Relaxed structures from a DFT study of an O vacancy near the interface of amorphous HfO2 on amorphous In3GaZn2O8

They can include metastable forms and reference structures, such as a clean host or a free molecule. Learned potentials proposed many of the starting structures, and made any amorphous part.

A reaction's end (Ga10HHf40In30O159Zn20, charge +1), relaxed in r2SCAN:
260
Lattice="11 0 0 0 11 0 0 0 26.6804" pbc="T T T"
O 4.3 5.738 0.312
In 1.712 9.288 0.315
O 5.062 10.978 0.483
Ga 0.812 4.099 0.743
O 3.475 8.27 0.704
O 10.451 5.378 0.847
In 9.602 1.838 0.974
Zn 5.038 1.858 1.076
O 0.4 7.771 1.115
O 6.955 5.296 1.412
Zn 6.883 7.405 1.419
O 8.835 7.346 1.542
O 7.387 9.661 1.464
In 9.608 9.381 1.822
O 0.513 2.636 1.881
O 0.691 10.212 1.927
O 1.905 5.048 2.003
In 4.824 9.523 2.003
In 3.651 6.486 2.123
In 1.785 0.989 2.19
In 8.845 5.276 2.314
Zn 7.224 0.371 2.397
O 3.523 2.184 2.385
Ga 0.73 6.477 2.425
O 9.221 0.394 2.482
O 6.351 2.225 2.539
Zn 5.92 4.098 2.491
O 9.076 3.205 2.735
O 5.373 7.607 2.737
O 3.116 10.427 2.976
O 2.123 7.346 3.299
Zn 3 3.789 3.36
O 4.569 5.012 3.476
O 10.498 5.871 3.65
O 5.779 10.669 3.583
Zn 4.317 0.931 3.775
In 1.551 9.244 3.795
O 10.269 9.065 3.904
Zn 7.729 2.432 3.969
In 10.918 3.476 3.97
O 0.68 1.325 4.2
O 7.86 5.626 4.216
In 9.962 0.124 4.539
In 5.754 6.581 4.663
In 9.23 7.369 4.71
O 8.005 0.682 4.948
O 1.818 3.832 4.891
O 7.261 8.079 4.923
O 3.525 1.451 5.403
In 6.649 9.932 5.39
O 7.01 3.097 5.661
O 9.736 3.673 5.663
O 3.854 6.893 5.742
Ga 8.037 4.665 5.845
O 1.872 9.189 5.853
In 1.546 1.513 6.164
In 2.587 5.263 6.24
O 6.274 5.482 6.362
O 4.735 9.747 6.394
O 10.745 0.164 6.521
O 9.863 8.03 6.58
Ga 3.405 8.448 6.59
Ga 4.235 0.49 6.797
Zn 5.451 3.594 6.839
In 7.626 1.463 6.944
Zn 0.291 9.266 6.96
O 7.481 10.391 7.268
O 5.558 1.582 7.428
O 8.763 5.396 7.436
O 0.947 5.595 7.433
O 3.765 4.171 7.519
In 10.491 4.05 7.684
O 2.717 0.522 7.823
Ga 9.096 7.137 7.944
O 0.816 2.389 7.965
O 9.026 2.358 8.144
Zn 6.434 6.06 8.155
O 2.956 8.147 8.419
In 10.331 0.653 8.559
O 6.345 4.095 8.811
O 7.503 7.609 8.792
O 0.507 9.802 8.881
Zn 1.308 6.661 8.984
In 7.033 9.732 9.155
O 10.335 7.062 9.319
In 2.608 10.067 9.338
Zn 5.372 1.289 9.39
Zn 2.128 2.121 9.366
In 4.351 4.469 9.538
O 4.844 10.371 9.695
O 7.221 1.173 9.799
In 7.982 3.354 9.816
O 10.005 4.288 9.838
O 5.292 6.44 9.79
O 9.072 10.049 9.801
O 4.005 2.466 9.936
O 2.661 5.641 10.162
Ga 10.516 8.815 10.27
In 3.633 7.493 10.435
O 10.433 1.245 10.542
O 1.303 7.904 10.713
O 2.319 0.511 10.775
Ga 9.76 5.934 10.834
In 6.957 7.082 11.027
O 1.668 3.019 11.2
O 7.969 5.269 11.245
O 6.598 9.13 11.211
In 8.539 0.584 11.282
O 9.12 7.669 11.401
In 10.623 3.082 11.608
Ga 5.061 10.097 11.629
Zn 0.744 0.395 11.826
O 8.513 2.703 11.844
O 3.49 9.049 11.806
In 3.55 1.95 11.951
In 2.097 4.874 12.05
O 10.863 9.682 12.088
O 4.076 4.072 12.164
O 10.914 5.276 12.191
O 5.4 0.885 12.354
O 5.483 6.726 12.629
In 1.438 8.332 12.763
Zn 8.088 4.248 12.961
In 9.185 8.836 13.121
O 8.075 10.75 13.114
O 10.889 1.537 13.191
Ga 5.061 5.087 13.274
O 2.256 6.456 13.5
O 2.688 1.006 13.642
O 5.211 9.823 13.74
O 1.311 3.907 13.943
O 6.445 4.048 13.928
O 10.73 7.563 13.947
Zn 5.887 8.008 13.995
Hf 6.364 0.389 14.173
O 7.761 8.038 14.317
Zn 3.355 10.295 14.281
O 9.322 4.687 14.402
Hf 0.164 5.656 14.351
Zn 9.831 0.773 14.672
Hf 1.271 2.078 14.687
O 2.214 8.739 14.761
O 4.339 5.245 15.071
O 8.089 0.704 15.4
O 5.274 1.985 15.396
Hf 3.097 6.937 15.408
O 0.467 10.965 15.426
Zn 8.484 6.789 15.478
H 7.76 2.257 15.554
O 10.526 2.507 15.723
O 4.888 7.896 15.697
Hf 5.785 4.012 15.845
O 1.566 5.752 16.011
O 7.131 5.489 16.201
O 5.946 10.675 16.193
O 2.622 2.456 16.254
O 7.598 2.879 16.304
O 10.107 6.008 16.295
O 3.113 10.635 16.263
Hf 9.386 4.012 16.404
Hf 1.309 9.693 16.639
Hf 4.329 0.991 16.894
O 7.614 7.804 17.125
Hf 5.808 8.848 17.182
O 2.501 7.79 17.345
Hf 7.813 0.786 17.399
O 10.8 8.289 17.413
O 0.045 4.11 17.714
Hf 0.688 6.448 17.748
O 9.469 10.585 17.662
Hf 1.892 3.312 17.902
O 5.597 4.287 18.002
O 8.52 4.577 18.208
Hf 7.026 5.966 18.165
O 5.984 1.278 18.32
O 9.188 1.964 18.331
Hf 9.027 8.709 18.392
O 5.309 7.29 18.456
O 4.496 9.891 18.463
O 7.23 9.961 18.538
O 1.315 10.639 18.452
O 3.479 2.025 18.591
O 2.194 5.106 18.767
O 0.936 2.039 19.1
Hf 10.488 0.494 19.249
Hf 3.569 8.118 19.383
Hf 5.264 2.917 19.531
Hf 9.948 3.623 19.495
O 10.651 5.898 19.521
O 8.246 7.08 19.474
O 1.487 7.685 19.745
Hf 2.514 0.685 20.035
O 9.992 9.436 20.024
Hf 5.896 10.607 20.047
O 6.919 2.746 20.465
O 4.585 1.076 20.656
O 9.864 1.884 20.725
O 8.697 4.534 20.74
Hf 1.498 5.735 20.679
O 3.619 6.562 20.664
O 2.744 9.717 20.691
O 5.087 8.999 20.897
O 0.684 0.154 20.986
O 0.461 3.955 20.999
O 4.365 3.788 21.098
Hf 9.27 6.374 21.155
Hf 0.72 9.059 21.218
O 7.35 10.715 21.34
O 2.335 1.941 21.644
O 0.094 6.98 21.893
Hf 0.343 2.114 22.117
Hf 7.508 3.624 22.135
O 8.052 7.666 22.088
O 6.378 5.317 22.319
Hf 4.357 5.565 22.31
O 2.219 5.629 22.547
Hf 3.911 9.155 22.616
Hf 8.242 9.586 22.646
Hf 4.16 2.171 22.668
O 1.983 8.565 22.802
O 10.256 9.416 22.785
O 4.202 0.065 23.068
O 8.78 5.344 23.074
O 6.198 2.388 23.2
O 8.941 2.628 23.271
O 4.831 7.409 23.266
O 4.022 4.046 23.608
O 0.626 0.678 23.723
O 0.475 3.258 23.793
Hf 7.219 6.675 23.822
Hf 1.321 6.891 23.856
O 7.272 8.73 24.214
O 8.65 10.965 24.204
O 3.231 1.856 24.535
Hf 9.759 4.187 24.548
Hf 7.538 1.703 24.68
Hf 10.512 10.25 24.718
O 3.769 9.211 24.815
O 6.135 0.219 24.892
O 10.897 5.917 24.876
O 5.718 5.782 24.963
O 2.809 6.307 24.997
O 0.591 8.503 25.236
Hf 4.12 0.128 25.264
Hf 1.187 1.871 25.309
O 8.009 3.556 25.417
O 8.365 6.352 25.462
Hf 3.853 4.3 25.601
Hf 4.464 7.394 25.631
Hf 7.265 9.919 26.091
O 10.839 0.554 26.206
O 10.576 3.095 26.156
O 9.272 9.173 26.195
O 5.28 3.124 26.326
O 2.142 3.531 26.266
Zn 6.736 4.689 26.296
O 2.373 0.305 26.434
Hf 10.003 7.128 26.357
O 6.082 8.254 26.481
O 7.942 0.984 26.593
